Relaxed structures: Fm-3m LaN(100) on P63mc GaN(11-20)

2 cells of LaN(100) on 1 of GaN(11-20), with [010] along [0001]; the film is strained by +4.2% and −2.0% in the plane and −0.4% along its normal. The learned potential PET-MAD placed the film on the substrate, for up to three pairs of terminations. DFT then relaxed up to 6 Å on each side of the interface, with the rest of the substrate held and the rest of the film rigid, and the same atoms of each slab alone.

The interface (24 Ga, 18 La and 42 N atoms), relaxed in r2SCAN+rVV10:
84
Lattice="5.1828 0 0 0 5.512 0 0 0 53.76" pbc="T T F"
N 3.25 0.934 6.737
N 0.658 4.575 6.738
Ga 5.057 0.725 6.965
Ga 2.465 4.783 6.963
N 0.642 1.835 8.324
Ga 2.592 1.857 8.286
N 3.233 3.675 8.324
Ga 5.181 3.653 8.285
N 3.223 0.927 9.914
Ga 5.177 0.911 9.941
N 0.632 4.583 9.913
Ga 2.586 4.6 9.941
N 0.639 1.837 11.508
Ga 2.591 1.837 11.508
Ga 0 3.675 11.508
N 3.23 3.675 11.508
Ga 0 0.919 13.099
N 3.23 0.919 13.099
N 0.639 4.593 13.099
Ga 2.591 4.593 13.099
N 0.639 1.837 14.691
Ga 2.591 1.837 14.691
Ga 0 3.675 14.691
N 3.23 3.675 14.691
Ga 0 0.919 16.282
N 3.23 0.919 16.282
N 0.639 4.593 16.282
Ga 2.591 4.593 16.282
N 0.639 1.837 17.873
Ga 2.591 1.837 17.873
Ga 0 3.675 17.873
N 3.23 3.675 17.873
N 3.228 0.915 19.467
Ga 5.179 0.92 19.453
N 0.637 4.597 19.467
Ga 2.588 4.592 19.454
N 0.639 1.85 21.024
N 3.231 3.662 21.024
Ga 2.589 1.83 21.062
Ga 5.18 3.682 21.062
Ga 0.002 0.948 22.614
Ga 2.593 4.564 22.614
N 3.239 0.878 22.659
N 0.647 4.634 22.659
N 0.673 1.919 24.109
N 3.264 3.593 24.109
Ga 2.587 1.787 24.244
Ga 5.178 3.725 24.244
N 2.809 1.257 26.232
N 0.219 4.259 26.229
La 0.129 1.282 26.276
La 2.72 4.228 26.277
La 2.753 1.456 28.886
N 0.244 1.602 28.929
N 2.835 3.917 28.929
La 0.161 4.054 28.886
La 0.18 1.378 31.499
N 2.771 1.378 31.499
N 0.18 4.134 31.499
La 2.771 4.134 31.499
N 0.18 1.378 34.135
La 2.771 1.378 34.135
La 0.18 4.134 34.135
N 2.771 4.134 34.135
La 0.18 1.378 36.77
N 2.771 1.378 36.77
N 0.18 4.134 36.77
La 2.771 4.134 36.77
N 0.18 1.378 39.406
La 2.771 1.378 39.406
La 0.18 4.134 39.406
N 2.771 4.134 39.406
La 0.18 1.378 42.041
N 2.771 1.378 42.041
N 0.18 4.134 42.041
La 2.771 4.134 42.041
La 2.765 1.337 44.622
La 0.173 4.093 44.622
N 0.183 1.441 44.707
N 2.774 4.197 44.707
N 2.776 1.374 47.045
N 0.185 4.13 47.045
La 0.178 1.382 47.136
La 2.77 4.138 47.136

The strained slab of Fm-3m LaN(100) alone (18 La and 18 N atoms), relaxed in r2SCAN+rVV10:
36
Lattice="5.1828 0 0 0 5.512 0 0 0 34.56" pbc="T T F"
La 0.203 1.3 6.816
La 2.796 4.056 6.816
N 2.796 1.657 6.96
N 0.201 4.413 6.96
N 0.204 1.471 9.286
N 2.795 4.227 9.285
La 2.795 1.295 9.356
La 0.204 4.051 9.356
La 0.204 1.377 12.007
N 2.795 1.377 12.007
N 0.204 4.133 12.007
La 2.795 4.133 12.007
N 0.204 1.377 14.642
La 2.795 1.377 14.642
La 0.204 4.133 14.642
N 2.795 4.133 14.642
La 0.204 1.377 17.278
N 2.795 1.377 17.278
N 0.204 4.133 17.278
La 2.795 4.133 17.278
N 0.204 1.377 19.914
La 2.795 1.377 19.914
La 0.204 4.133 19.914
N 2.795 4.133 19.914
La 0.204 1.377 22.549
N 2.795 1.377 22.549
N 0.204 4.133 22.549
La 2.795 4.133 22.549
La 2.789 1.336 25.13
La 0.198 4.092 25.13
N 0.207 1.44 25.215
N 2.798 4.196 25.215
La 0.203 1.381 27.645
N 2.801 1.373 27.553
N 0.209 4.129 27.553
La 2.794 4.137 27.645
